Relaxed surfaces of Fe2RhBO6 (Pna21)

Miller indices refer to the conventional cell with roughly a = 10.1 Å, b = 4.5 Å, c = 8.6 Å. A slab's termination, or an adsorbate's site, needn't be the most stable one. Unless it was free, the lattice is the bulk crystal's, which may come from another functional.

A (100) slab with OH added as an adsorbate (B8Fe16HO49Rh8, net moment 3 μB), relaxed in r2SCAN+U with the first 28 atoms held:
82
Lattice="-8.94 0 0 -4.47 -8.6061 0 0 0 23.7467" pbc="T T F"
O -7.84 -3.669 5.94
O -3.369 -3.669 5.941
O -7.735 -0.66 5.965
O -3.266 -0.659 5.965
O -12.205 -6.465 6.484
O -7.735 -6.465 6.485
Fe -6.996 -2.204 6.578
Fe -2.527 -2.203 6.579
Fe -8.764 -8.125 6.884
Fe -4.293 -8.126 6.883
Rh -8.902 -4.891 6.938
Rh -4.431 -4.891 6.938
O -9.962 -3.255 7.68
O -5.492 -3.255 7.679
B -11.528 -6.482 7.79
O -10.106 -6.495 7.803
B -7.058 -6.481 7.79
O -5.636 -6.494 7.803
O -5.425 -0.894 7.767
O -0.955 -0.895 7.766
O -7.874 -2.167 8.422
O -3.404 -2.166 8.422
B -9.316 -2.121 8.391
B -4.846 -2.121 8.391
O -7.732 -5.269 8.472
O -3.261 -5.269 8.472
O -12.193 -7.628 8.556
O -7.723 -7.628 8.557
Fe -6.717 -3.752 9.334
Fe -2.236 -3.759 9.336
Rh -6.726 -0.624 9.326
Rh -2.255 -0.626 9.323
Fe -9.093 -6.49 9.711
Fe -4.619 -6.483 9.708
O -9.929 -2.151 9.789
O -5.46 -2.152 9.789
O -10.077 -4.978 10.245
O -5.614 -4.974 10.234
O -10.137 -7.9 10.341
O -5.663 -7.9 10.33
O -7.754 -3.593 10.928
O -3.276 -3.602 10.924
O -7.806 -0.673 11.021
O -3.333 -0.68 11.023
O -7.984 -6.453 11.47
O -3.495 -6.443 11.458
Fe -8.801 -2.18 11.546
Fe -4.328 -2.196 11.533
Fe -6.699 -8.054 11.916
Fe -11.183 -8.043 11.93
Rh -11.163 -4.933 11.945
Rh -6.699 -4.935 11.93
O -10.159 -3.325 12.702
O -5.691 -3.334 12.702
O -5.553 -6.476 12.827
O -5.685 -0.973 12.77
O -1.211 -0.965 12.798
O -10.039 -6.472 12.892
B -8.601 -6.429 12.871
B -4.106 -6.429 12.857
O -12.406 -7.579 13.539
O -7.976 -5.217 13.493
O -3.535 -5.201 13.484
O -7.772 -2.191 13.47
B -6.351 -2.184 13.463
O -3.307 -2.187 13.46
B -1.882 -2.181 13.477
O -7.939 -7.573 13.557
Rh -8.996 -0.577 14.336
Rh -4.519 -0.559 14.303
Fe -9.105 -3.822 14.359
Fe -4.638 -3.828 14.367
Fe -6.45 -6.492 14.665
Fe -10.982 -6.502 14.757
O -5.657 -2.158 14.763
O -1.208 -2.177 14.781
O -10.08 -5.047 15.231
O -10.05 -8.061 15.275
O -5.705 -8.01 15.267
O -5.638 -4.987 15.304
H -3.906 -6.187 16.089
O -12.034 -6.709 16.191

A (100) slab with OH added as an adsorbate (B8Fe16HO49Rh8, net moment 1 μB), relaxed in r2SCAN+U with the first 28 atoms held:
82
Lattice="-8.94 0 0 -4.47 -8.6061 0 0 0 23.7467" pbc="T T F"
O -7.84 -3.669 5.94
O -3.369 -3.669 5.941
O -7.735 -0.66 5.965
O -3.266 -0.659 5.965
O -12.205 -6.465 6.484
O -7.735 -6.465 6.485
Fe -6.996 -2.204 6.578
Fe -2.527 -2.203 6.579
Fe -8.764 -8.125 6.884
Fe -4.293 -8.126 6.883
Rh -8.902 -4.891 6.938
Rh -4.431 -4.891 6.938
O -9.962 -3.255 7.68
O -5.492 -3.255 7.679
B -11.528 -6.482 7.79
O -10.106 -6.495 7.803
B -7.058 -6.481 7.79
O -5.636 -6.494 7.803
O -5.425 -0.894 7.767
O -0.955 -0.895 7.766
O -7.874 -2.167 8.422
O -3.404 -2.166 8.422
B -9.316 -2.121 8.391
B -4.846 -2.121 8.391
O -7.732 -5.269 8.472
O -3.261 -5.269 8.472
O -12.193 -7.628 8.556
O -7.723 -7.628 8.557
Fe -6.714 -3.752 9.333
Fe -2.239 -3.758 9.338
Rh -6.725 -0.625 9.332
Rh -2.256 -0.626 9.319
Fe -9.101 -6.495 9.708
Fe -4.611 -6.48 9.709
O -5.459 -2.151 9.791
O -9.929 -2.15 9.789
O -10.085 -4.981 10.249
O -5.6 -4.968 10.226
O -10.141 -7.904 10.346
O -5.649 -7.905 10.32
O -7.756 -3.592 10.925
O -3.278 -3.593 10.926
O -7.786 -0.676 11.041
O -3.336 -0.679 11.016
O -7.966 -6.465 11.444
O -3.5 -6.441 11.474
Fe -8.807 -2.178 11.536
Fe -4.327 -2.196 11.545
Fe -6.696 -8.053 11.892
Rh -11.168 -4.927 11.947
Rh -6.697 -4.937 11.919
Fe -11.176 -8.022 11.956
O -10.17 -3.31 12.705
O -5.691 -3.336 12.72
O -10.045 -6.478 12.84
O -5.555 -6.471 12.835
B -8.625 -6.428 12.832
O -5.694 -0.968 12.805
O -1.202 -0.952 12.784
B -4.104 -6.432 12.877
O -7.997 -5.228 13.444
O -3.317 -2.137 13.444
O -7.956 -7.591 13.544
O -3.531 -5.196 13.505
O -7.768 -2.204 13.5
B -6.347 -2.2 13.476
B -1.892 -2.164 13.473
O -12.406 -7.571 13.566
Rh -9.004 -0.567 14.329
Rh -4.532 -0.567 14.333
Fe -4.689 -3.899 14.429
Fe -9.063 -3.787 14.351
Fe -6.52 -6.492 14.636
O -5.632 -2.162 14.784
O -1.23 -2.153 14.777
Fe -11.051 -6.411 14.963
O -10.005 -8.014 15.301
O -5.629 -7.935 15.29
O -9.93 -5.013 15.287
O -5.896 -4.909 15.26
H -4.174 -6.749 16.211
O -3.382 -6.193 16.25

A (100) slab with OH added as an adsorbate (B8Fe16HO49Rh8, net moment 1 μB), relaxed in r2SCAN+U with the first 28 atoms held:
82
Lattice="-8.94 0 0 -4.47 -8.6061 0 0 0 23.7467" pbc="T T F"
O -7.84 -3.669 5.94
O -3.369 -3.669 5.941
O -7.735 -0.66 5.965
O -3.266 -0.659 5.965
O -12.205 -6.465 6.484
O -7.735 -6.465 6.485
Fe -6.996 -2.204 6.578
Fe -2.527 -2.203 6.579
Fe -8.764 -8.125 6.884
Fe -4.293 -8.126 6.883
Rh -8.902 -4.891 6.938
Rh -4.431 -4.891 6.938
O -9.962 -3.255 7.68
O -5.492 -3.255 7.679
B -11.528 -6.482 7.79
O -10.106 -6.495 7.803
B -7.058 -6.481 7.79
O -5.636 -6.494 7.803
O -5.425 -0.894 7.767
O -0.955 -0.895 7.766
O -7.874 -2.167 8.422
O -3.404 -2.166 8.422
B -9.316 -2.121 8.391
B -4.846 -2.121 8.391
O -7.732 -5.269 8.472
O -3.261 -5.269 8.472
O -12.193 -7.628 8.556
O -7.723 -7.628 8.557
Fe -6.715 -3.752 9.334
Fe -2.239 -3.758 9.339
Rh -6.725 -0.625 9.331
Rh -2.256 -0.626 9.318
Fe -9.1 -6.493 9.709
Fe -4.612 -6.48 9.709
O -5.46 -2.151 9.791
O -9.929 -2.15 9.789
O -5.602 -4.968 10.229
O -10.141 -7.903 10.344
O -5.65 -7.905 10.321
O -10.086 -4.981 10.25
O -7.756 -3.593 10.926
O -3.279 -3.594 10.926
O -7.786 -0.676 11.039
O -3.338 -0.677 11.014
O -7.966 -6.462 11.445
O -3.5 -6.442 11.473
Fe -8.805 -2.178 11.536
Fe -4.327 -2.194 11.54
Fe -6.697 -8.053 11.893
Rh -11.168 -4.929 11.95
Rh -6.698 -4.937 11.922
Fe -11.174 -8.021 11.953
O -10.169 -3.312 12.705
O -5.692 -3.333 12.718
O -10.044 -6.479 12.841
O -5.555 -6.473 12.834
B -8.623 -6.429 12.835
O -5.692 -0.966 12.801
O -1.205 -0.953 12.782
B -4.105 -6.435 12.877
O -7.998 -5.226 13.45
O -3.319 -2.139 13.439
O -7.95 -7.59 13.543
O -3.531 -5.199 13.506
O -7.769 -2.199 13.495
B -6.347 -2.194 13.473
B -1.893 -2.165 13.47
O -12.407 -7.575 13.562
Rh -9.003 -0.573 14.326
Rh -4.532 -0.565 14.334
Fe -4.687 -3.893 14.417
Fe -9.073 -3.793 14.354
Fe -6.51 -6.497 14.639
O -5.634 -2.158 14.781
O -1.232 -2.154 14.775
Fe -11.057 -6.418 14.96
O -9.982 -8.002 15.306
O -5.629 -7.945 15.292
O -9.953 -5.004 15.294
O -5.878 -4.916 15.256
H -4.165 -6.82 16.227
O -3.369 -6.273 16.27

A (100) slab with O added as an adsorbate (B8Fe16O49Rh8), relaxed in r2SCAN+U with the first 28 atoms held:
81
Lattice="-8.94 0 0 -4.47 -8.6061 0 0 0 23.7467" pbc="T T F"
O -7.84 -3.669 5.94
O -3.369 -3.669 5.941
O -7.735 -0.66 5.965
O -3.266 -0.659 5.965
O -12.205 -6.465 6.484
O -7.735 -6.465 6.485
Fe -6.996 -2.204 6.578
Fe -2.527 -2.203 6.579
Fe -8.764 -8.125 6.884
Fe -4.293 -8.126 6.883
Rh -8.902 -4.891 6.938
Rh -4.431 -4.891 6.938
O -9.962 -3.255 7.68
O -5.492 -3.255 7.679
B -11.528 -6.482 7.79
O -10.106 -6.495 7.803
B -7.058 -6.481 7.79
O -5.636 -6.494 7.803
O -5.425 -0.894 7.767
O -0.955 -0.895 7.766
O -7.874 -2.167 8.422
O -3.404 -2.166 8.422
B -9.316 -2.121 8.391
B -4.846 -2.121 8.391
O -7.732 -5.269 8.472
O -3.261 -5.269 8.472
O -12.193 -7.628 8.556
O -7.723 -7.628 8.557
Fe -6.708 -3.755 9.329
Fe -2.253 -3.747 9.341
Rh -6.726 -0.625 9.33
Rh -2.256 -0.627 9.317
Fe -9.107 -6.496 9.698
Fe -4.598 -6.487 9.722
O -9.927 -2.151 9.789
O -5.461 -2.152 9.789
O -10.084 -4.976 10.224
O -5.593 -4.968 10.238
O -5.65 -7.904 10.314
O -10.144 -7.904 10.352
O -7.717 -3.58 10.941
O -3.292 -3.591 10.929
O -7.815 -0.67 11.026
O -3.349 -0.677 11.006
O -7.948 -6.416 11.415
O -3.486 -6.478 11.498
Fe -8.789 -2.18 11.534
Fe -4.352 -2.179 11.568
Fe -6.688 -8.078 11.883
Rh -11.161 -4.939 11.92
Rh -6.66 -4.92 11.936
Fe -11.16 -8.098 11.97
O -10.114 -3.358 12.667
O -10.006 -6.467 12.796
B -8.576 -6.435 12.781
O -5.669 -3.334 12.753
O -5.693 -0.963 12.836
O -1.209 -1 12.761
O -5.536 -6.477 12.85
B -4.087 -6.433 12.901
O -3.269 -2.238 13.412
B -1.861 -2.239 13.419
O -7.898 -7.562 13.451
O -7.961 -5.23 13.495
O -3.497 -5.201 13.497
O -7.731 -2.174 13.592
B -6.294 -2.123 13.559
O -12.43 -7.56 13.65
Rh -4.281 -0.568 14.325
Fe -9.082 -3.831 14.372
Fe -4.614 -3.831 14.39
Rh -9.075 -0.626 14.366
Fe -6.563 -6.402 14.589
Fe -10.841 -6.529 14.683
O -1.214 -2.23 14.745
O -5.534 -2.171 14.826
O -9.913 -7.931 15.237
O -6.116 -8.194 15.264
O -5.604 -5.071 15.297
O -10.099 -4.971 15.29
O -2.826 -0.274 15.694

A (100) slab with O added as an adsorbate (B8Fe16O49Rh8, net moment 2 μB), relaxed in r2SCAN+U with the first 28 atoms held:
81
Lattice="-8.94 0 0 -4.47 -8.6061 0 0 0 23.7467" pbc="T T F"
O -7.84 -3.669 5.94
O -3.369 -3.669 5.941
O -7.735 -0.66 5.965
O -3.266 -0.659 5.965
O -12.205 -6.465 6.484
O -7.735 -6.465 6.485
Fe -6.996 -2.204 6.578
Fe -2.527 -2.203 6.579
Fe -8.764 -8.125 6.884
Fe -4.293 -8.126 6.883
Rh -8.902 -4.891 6.938
Rh -4.431 -4.891 6.938
O -9.962 -3.255 7.68
O -5.492 -3.255 7.679
B -11.528 -6.482 7.79
O -10.106 -6.495 7.803
B -7.058 -6.481 7.79
O -5.636 -6.494 7.803
O -5.425 -0.894 7.767
O -0.955 -0.895 7.766
O -7.874 -2.167 8.422
O -3.404 -2.166 8.422
B -9.316 -2.121 8.391
B -4.846 -2.121 8.391
O -7.732 -5.269 8.472
O -3.261 -5.269 8.472
O -12.193 -7.628 8.556
O -7.723 -7.628 8.557
Fe -6.716 -3.753 9.334
Fe -2.236 -3.759 9.337
Rh -6.726 -0.624 9.327
Rh -2.256 -0.626 9.322
Fe -9.095 -6.491 9.711
Fe -4.617 -6.482 9.708
O -9.929 -2.151 9.789
O -5.46 -2.151 9.789
O -10.08 -4.98 10.247
O -5.607 -4.972 10.231
O -10.139 -7.901 10.342
O -5.659 -7.901 10.328
O -7.755 -3.594 10.926
O -3.276 -3.599 10.925
O -7.797 -0.675 11.028
O -3.334 -0.679 11.022
O -7.98 -6.458 11.461
O -3.498 -6.443 11.463
Fe -8.802 -2.181 11.542
Fe -4.33 -2.197 11.533
Fe -6.699 -8.05 11.909
Fe -11.182 -8.032 11.937
Rh -11.167 -4.932 11.947
Rh -6.699 -4.936 11.927
O -10.167 -3.32 12.704
O -5.688 -3.332 12.705
O -5.554 -6.474 12.835
O -5.69 -0.968 12.78
O -1.208 -0.963 12.788
O -10.045 -6.477 12.882
B -8.611 -6.423 12.861
B -4.107 -6.432 12.866
O -12.409 -7.58 13.546
O -7.991 -5.213 13.466
O -3.531 -5.202 13.492
O -7.769 -2.197 13.478
B -6.348 -2.191 13.467
O -3.314 -2.157 13.456
B -1.887 -2.172 13.474
O -7.943 -7.572 13.558
Rh -9.002 -0.578 14.331
Rh -4.521 -0.556 14.301
Fe -4.662 -3.86 14.397
Fe -9.088 -3.809 14.355
Fe -6.452 -6.501 14.674
Fe -11.022 -6.477 14.845
O -5.644 -2.151 14.766
O -1.218 -2.171 14.777
O -10.057 -8.049 15.275
O -5.691 -8.016 15.276
O -10.018 -5.039 15.253
O -5.791 -4.923 15.269
O -12.065 -6.454 16.073

A (100) slab with O added as an adsorbate (B8Fe16O49Rh8), relaxed in r2SCAN+U with the first 28 atoms held:
81
Lattice="-8.94 0 0 -4.47 -8.6061 0 0 0 23.7467" pbc="T T F"
O -7.84 -3.669 5.94
O -3.369 -3.669 5.941
O -7.735 -0.66 5.965
O -3.266 -0.659 5.965
O -12.205 -6.465 6.484
O -7.735 -6.465 6.485
Fe -6.996 -2.204 6.578
Fe -2.527 -2.203 6.579
Fe -8.764 -8.125 6.884
Fe -4.293 -8.126 6.883
Rh -8.902 -4.891 6.938
Rh -4.431 -4.891 6.938
O -9.962 -3.255 7.68
O -5.492 -3.255 7.679
B -11.528 -6.482 7.79
O -10.106 -6.495 7.803
B -7.058 -6.481 7.79
O -5.636 -6.494 7.803
O -5.425 -0.894 7.767
O -0.955 -0.895 7.766
O -7.874 -2.167 8.422
O -3.404 -2.166 8.422
B -9.316 -2.121 8.391
B -4.846 -2.121 8.391
O -7.732 -5.269 8.472
O -3.261 -5.269 8.472
O -12.193 -7.628 8.556
O -7.723 -7.628 8.557
Fe -6.717 -3.752 9.337
Fe -2.238 -3.757 9.336
Rh -6.725 -0.625 9.327
Rh -2.255 -0.626 9.32
Fe -9.094 -6.49 9.711
Fe -4.62 -6.482 9.708
O -9.929 -2.15 9.789
O -5.46 -2.152 9.789
O -10.082 -4.979 10.247
O -5.614 -4.973 10.239
O -10.137 -7.901 10.341
O -5.659 -7.902 10.328
O -7.756 -3.595 10.931
O -3.28 -3.601 10.923
O -7.792 -0.678 11.029
O -3.338 -0.677 11.014
O -7.982 -6.452 11.461
O -3.498 -6.445 11.461
Fe -8.804 -2.18 11.544
Fe -4.326 -2.193 11.537
Fe -6.704 -8.054 11.908
Fe -11.177 -8.035 11.936
Rh -11.166 -4.932 11.945
Rh -6.703 -4.936 11.936
O -10.165 -3.322 12.7
O -5.69 -3.332 12.713
O -5.553 -6.477 12.834
O -5.686 -0.967 12.793
O -1.204 -0.966 12.778
O -10.047 -6.476 12.883
B -8.611 -6.434 12.864
B -4.108 -6.439 12.86
O -3.315 -2.16 13.437
O -12.406 -7.587 13.54
O -7.94 -7.59 13.537
O -7.995 -5.225 13.485
O -3.53 -5.211 13.495
O -7.767 -2.195 13.488
B -6.35 -2.191 13.467
B -1.889 -2.174 13.464
Rh -9.012 -0.576 14.331
Rh -4.524 -0.574 14.337
Fe -4.658 -3.866 14.391
Fe -9.102 -3.813 14.365
Fe -6.461 -6.5 14.669
Fe -11.043 -6.454 14.82
O -5.636 -2.155 14.775
O -1.228 -2.164 14.771
O -5.72 -8.026 15.267
O -9.868 -7.945 15.315
O -10.079 -4.982 15.273
O -5.774 -4.933 15.273
O -12.025 -6.637 16.099

A (100) slab with O2H added as an adsorbate (B8Fe16HO50Rh8, net moment 1 μB), relaxed in r2SCAN+U with the first 28 atoms held:
83
Lattice="-8.94 0 0 -4.47 -8.6061 0 0 0 23.7467" pbc="T T F"
O -7.84 -3.669 5.94
O -3.369 -3.669 5.941
O -7.735 -0.66 5.965
O -3.266 -0.659 5.965
O -12.205 -6.465 6.484
O -7.735 -6.465 6.485
Fe -6.996 -2.204 6.578
Fe -2.527 -2.203 6.579
Fe -8.764 -8.125 6.884
Fe -4.293 -8.126 6.883
Rh -8.902 -4.891 6.938
Rh -4.431 -4.891 6.938
O -9.962 -3.255 7.68
O -5.492 -3.255 7.679
B -11.528 -6.482 7.79
O -10.106 -6.495 7.803
B -7.058 -6.481 7.79
O -5.636 -6.494 7.803
O -5.425 -0.894 7.767
O -0.955 -0.895 7.766
O -7.874 -2.167 8.422
O -3.404 -2.166 8.422
B -9.316 -2.121 8.391
B -4.846 -2.121 8.391
O -7.732 -5.269 8.472
O -3.261 -5.269 8.472
O -12.193 -7.628 8.556
O -7.723 -7.628 8.557
Fe -6.708 -3.753 9.337
Fe -2.244 -3.757 9.339
Rh -6.725 -0.626 9.332
Rh -2.257 -0.625 9.32
Fe -9.104 -6.495 9.71
Fe -4.609 -6.484 9.713
O -9.93 -2.151 9.788
O -5.459 -2.151 9.791
O -5.588 -4.967 10.223
O -5.653 -7.906 10.323
O -10.089 -4.98 10.251
O -10.145 -7.904 10.35
O -7.751 -3.592 10.926
O -3.283 -3.59 10.924
O -7.789 -0.681 11.038
O -3.339 -0.679 11.014
O -7.967 -6.468 11.435
O -3.501 -6.448 11.476
Fe -8.811 -2.183 11.529
Fe -4.326 -2.198 11.565
Fe -6.701 -8.057 11.896
Rh -11.177 -4.924 11.947
Rh -6.689 -4.934 11.917
Fe -11.184 -8.032 11.957
O -10.177 -3.31 12.705
O -5.677 -3.341 12.734
O -10.051 -6.469 12.839
O -5.559 -6.475 12.84
B -8.623 -6.418 12.82
O -5.7 -0.97 12.814
O -1.187 -0.953 12.776
B -4.108 -6.434 12.884
O -8.006 -5.212 13.407
O -3.314 -2.095 13.436
O -7.969 -7.576 13.549
O -3.538 -5.201 13.505
O -7.76 -2.214 13.506
B -6.333 -2.216 13.481
B -1.896 -2.155 13.471
O -12.407 -7.57 13.578
Fe -9.025 -3.766 14.333
Rh -9.005 -0.572 14.331
Rh -4.549 -0.553 14.344
Fe -4.7 -3.939 14.535
Fe -6.519 -6.522 14.645
O -5.627 -2.161 14.796
O -1.229 -2.156 14.774
Fe -10.982 -6.367 14.878
O -10.056 -7.985 15.305
O -5.653 -7.981 15.282
O -9.831 -5.03 15.288
O -6.031 -4.902 15.27
O -3.387 -5.883 16.171
O -3.467 -4.422 16.208
H -4 -4.316 17.009

A (100) slab with O2H added as an adsorbate (B8Fe16HO50Rh8, net moment 3 μB), relaxed in r2SCAN+U with the first 28 atoms held:
83
Lattice="-8.94 0 0 -4.47 -8.6061 0 0 0 23.7467" pbc="T T F"
O -7.84 -3.669 5.94
O -3.369 -3.669 5.941
O -7.735 -0.66 5.965
O -3.266 -0.659 5.965
O -12.205 -6.465 6.484
O -7.735 -6.465 6.485
Fe -6.996 -2.204 6.578
Fe -2.527 -2.203 6.579
Fe -8.764 -8.125 6.884
Fe -4.293 -8.126 6.883
Rh -8.902 -4.891 6.938
Rh -4.431 -4.891 6.938
O -9.962 -3.255 7.68
O -5.492 -3.255 7.679
B -11.528 -6.482 7.79
O -10.106 -6.495 7.803
B -7.058 -6.481 7.79
O -5.636 -6.494 7.803
O -5.425 -0.894 7.767
O -0.955 -0.895 7.766
O -7.874 -2.167 8.422
O -3.404 -2.166 8.422
B -9.316 -2.121 8.391
B -4.846 -2.121 8.391
O -7.732 -5.269 8.472
O -3.261 -5.269 8.472
O -12.193 -7.628 8.556
O -7.723 -7.628 8.557
Fe -6.707 -3.752 9.333
Fe -2.241 -3.757 9.332
Rh -6.725 -0.626 9.331
Rh -2.259 -0.627 9.322
Fe -9.104 -6.496 9.707
Fe -4.616 -6.486 9.705
O -9.931 -2.152 9.788
O -5.457 -2.15 9.792
O -10.084 -4.979 10.249
O -5.589 -4.968 10.217
O -5.663 -7.902 10.328
O -10.148 -7.9 10.356
O -7.752 -3.589 10.921
O -3.279 -3.59 10.918
O -7.807 -0.679 11.027
O -3.337 -0.683 11.021
O -7.985 -6.471 11.45
O -3.504 -6.445 11.465
Fe -8.815 -2.185 11.532
Fe -4.323 -2.201 11.575
Fe -6.703 -8.058 11.905
Fe -11.2 -8.047 11.947
Rh -11.18 -4.92 11.938
Rh -6.692 -4.935 11.909
O -10.176 -3.314 12.71
O -5.68 -3.345 12.726
O -5.566 -6.479 12.835
B -8.609 -6.41 12.843
O -5.7 -0.978 12.792
O -1.192 -0.952 12.792
O -10.052 -6.46 12.879
B -4.119 -6.419 12.866
O -7.997 -5.194 13.405
O -3.567 -5.179 13.476
O -7.766 -2.213 13.487
B -6.338 -2.217 13.474
B -1.894 -2.157 13.485
O -3.31 -2.113 13.461
O -7.971 -7.558 13.572
O -12.4 -7.546 13.572
Fe -9.023 -3.77 14.327
Rh -8.985 -0.57 14.335
Rh -4.576 -0.53 14.336
Fe -4.701 -3.917 14.526
Fe -6.495 -6.533 14.659
Fe -10.95 -6.326 14.704
O -5.653 -2.163 14.789
O -1.205 -2.168 14.782
O -10.141 -8.024 15.282
O -5.627 -7.981 15.3
O -9.805 -5.104 15.261
O -5.99 -4.915 15.282
O -3.159 -6.018 16.084
O -3.373 -4.564 16.12
H -3.733 -4.474 17.014

A (100) slab with O2H added as an adsorbate (B8Fe16HO50Rh8, net moment 1 μB), relaxed in r2SCAN+U with the first 28 atoms held:
83
Lattice="-8.94 0 0 -4.47 -8.6061 0 0 0 23.7467" pbc="T T F"
O -7.84 -3.669 5.94
O -3.369 -3.669 5.941
O -7.735 -0.66 5.965
O -3.266 -0.659 5.965
O -12.205 -6.465 6.484
O -7.735 -6.465 6.485
Fe -6.996 -2.204 6.578
Fe -2.527 -2.203 6.579
Fe -8.764 -8.125 6.884
Fe -4.293 -8.126 6.883
Rh -8.902 -4.891 6.938
Rh -4.431 -4.891 6.938
O -9.962 -3.255 7.68
O -5.492 -3.255 7.679
B -11.528 -6.482 7.79
O -10.106 -6.495 7.803
B -7.058 -6.481 7.79
O -5.636 -6.494 7.803
O -5.425 -0.894 7.767
O -0.955 -0.895 7.766
O -7.874 -2.167 8.422
O -3.404 -2.166 8.422
B -9.316 -2.121 8.391
B -4.846 -2.121 8.391
O -7.732 -5.269 8.472
O -3.261 -5.269 8.472
O -12.193 -7.628 8.556
O -7.723 -7.628 8.557
Fe -2.235 -3.756 9.335
Fe -6.726 -3.747 9.342
Rh -6.724 -0.625 9.324
Rh -2.256 -0.627 9.32
Fe -9.086 -6.488 9.71
Fe -4.627 -6.481 9.708
O -5.461 -2.155 9.788
O -9.926 -2.15 9.79
O -10.082 -4.979 10.243
O -5.624 -4.97 10.25
O -10.13 -7.902 10.33
O -5.66 -7.903 10.327
O -7.752 -3.576 10.944
O -3.265 -3.61 10.929
O -7.782 -0.677 11.031
O -3.364 -0.673 11
O -7.98 -6.427 11.452
O -3.488 -6.45 11.451
Fe -4.326 -2.203 11.527
Fe -8.8 -2.161 11.565
Fe -11.145 -8.06 11.929
Fe -6.693 -8.096 11.915
Rh -11.149 -4.951 11.946
Rh -6.705 -4.921 11.944
O -10.118 -3.37 12.722
O -5.678 -3.323 12.724
O -1.204 -1.015 12.744
O -5.547 -6.471 12.81
B -8.604 -6.443 12.842
B -4.11 -6.448 12.83
O -5.649 -0.953 12.837
O -10.041 -6.501 12.871
O -3.267 -2.23 13.409
B -1.834 -2.187 13.443
O -12.422 -7.609 13.512
O -7.914 -7.58 13.49
O -3.505 -5.251 13.511
O -8.008 -5.229 13.517
B -6.309 -2.162 13.521
O -7.724 -2.154 13.551
Rh -4.329 -0.656 14.264
Fe -9.158 -3.866 14.41
Fe -4.64 -3.869 14.372
Rh -8.977 -0.552 14.4
Fe -6.483 -6.485 14.626
Fe -11.084 -6.527 14.802
O -5.553 -2.171 14.805
O -1.198 -2.188 14.781
O -5.919 -8.101 15.164
O -9.842 -7.983 15.345
O -10.203 -5.023 15.308
O -5.678 -4.999 15.286
H -10.354 -8.55 15.942
O -7.92 -0.139 15.943
O -12.271 -7.416 16.134

A (100) slab with O2H added as an adsorbate (B8Fe16HO50Rh8, net moment 1 μB), relaxed in r2SCAN+U with the first 28 atoms held:
83
Lattice="-8.94 0 0 -4.47 -8.6061 0 0 0 23.7467" pbc="T T F"
O -7.84 -3.669 5.94
O -3.369 -3.669 5.941
O -7.735 -0.66 5.965
O -3.266 -0.659 5.965
O -12.205 -6.465 6.484
O -7.735 -6.465 6.485
Fe -6.996 -2.204 6.578
Fe -2.527 -2.203 6.579
Fe -8.764 -8.125 6.884
Fe -4.293 -8.126 6.883
Rh -8.902 -4.891 6.938
Rh -4.431 -4.891 6.938
O -9.962 -3.255 7.68
O -5.492 -3.255 7.679
B -11.528 -6.482 7.79
O -10.106 -6.495 7.803
B -7.058 -6.481 7.79
O -5.636 -6.494 7.803
O -5.425 -0.894 7.767
O -0.955 -0.895 7.766
O -7.874 -2.167 8.422
O -3.404 -2.166 8.422
B -9.316 -2.121 8.391
B -4.846 -2.121 8.391
O -7.732 -5.269 8.472
O -3.261 -5.269 8.472
O -12.193 -7.628 8.556
O -7.723 -7.628 8.557
Fe -2.234 -3.756 9.339
Fe -6.727 -3.746 9.343
Rh -6.725 -0.625 9.325
Rh -2.255 -0.628 9.318
Fe -9.09 -6.49 9.709
Fe -4.623 -6.476 9.706
O -9.926 -2.15 9.79
O -5.462 -2.154 9.788
O -10.082 -4.981 10.245
O -5.623 -4.968 10.249
O -10.135 -7.902 10.332
O -5.651 -7.905 10.319
O -7.758 -3.583 10.944
O -3.27 -3.604 10.931
O -7.786 -0.679 11.03
O -3.355 -0.674 11.002
O -7.968 -6.438 11.448
O -3.496 -6.447 11.454
Fe -4.325 -2.197 11.526
Fe -8.799 -2.164 11.574
Fe -6.681 -8.089 11.901
Fe -11.167 -8.039 11.928
Rh -11.157 -4.946 11.946
Rh -6.705 -4.926 11.945
O -10.145 -3.354 12.721
O -5.689 -3.315 12.716
O -10.04 -6.499 12.849
O -5.55 -6.476 12.822
B -8.609 -6.449 12.83
B -4.106 -6.441 12.849
O -1.208 -1.001 12.762
O -5.667 -0.946 12.818
O -3.295 -2.187 13.434
O -12.417 -7.592 13.53
O -7.925 -7.607 13.483
O -8.008 -5.245 13.51
O -3.517 -5.228 13.501
O -7.743 -2.158 13.527
B -6.332 -2.164 13.496
B -1.863 -2.178 13.463
Rh -4.438 -0.587 14.315
Fe -9.162 -3.864 14.394
Fe -4.639 -3.861 14.36
Rh -9.008 -0.548 14.371
Fe -6.475 -6.488 14.635
O -5.582 -2.151 14.788
O -1.21 -2.184 14.785
Fe -11.045 -6.566 14.865
O -5.911 -8.083 15.241
O -9.823 -7.984 15.293
O -10.177 -5.024 15.307
O -5.709 -4.964 15.268
O -8.015 -0.019 16.129
O -12.255 -7.184 16.23
H -8.789 -0.058 16.72
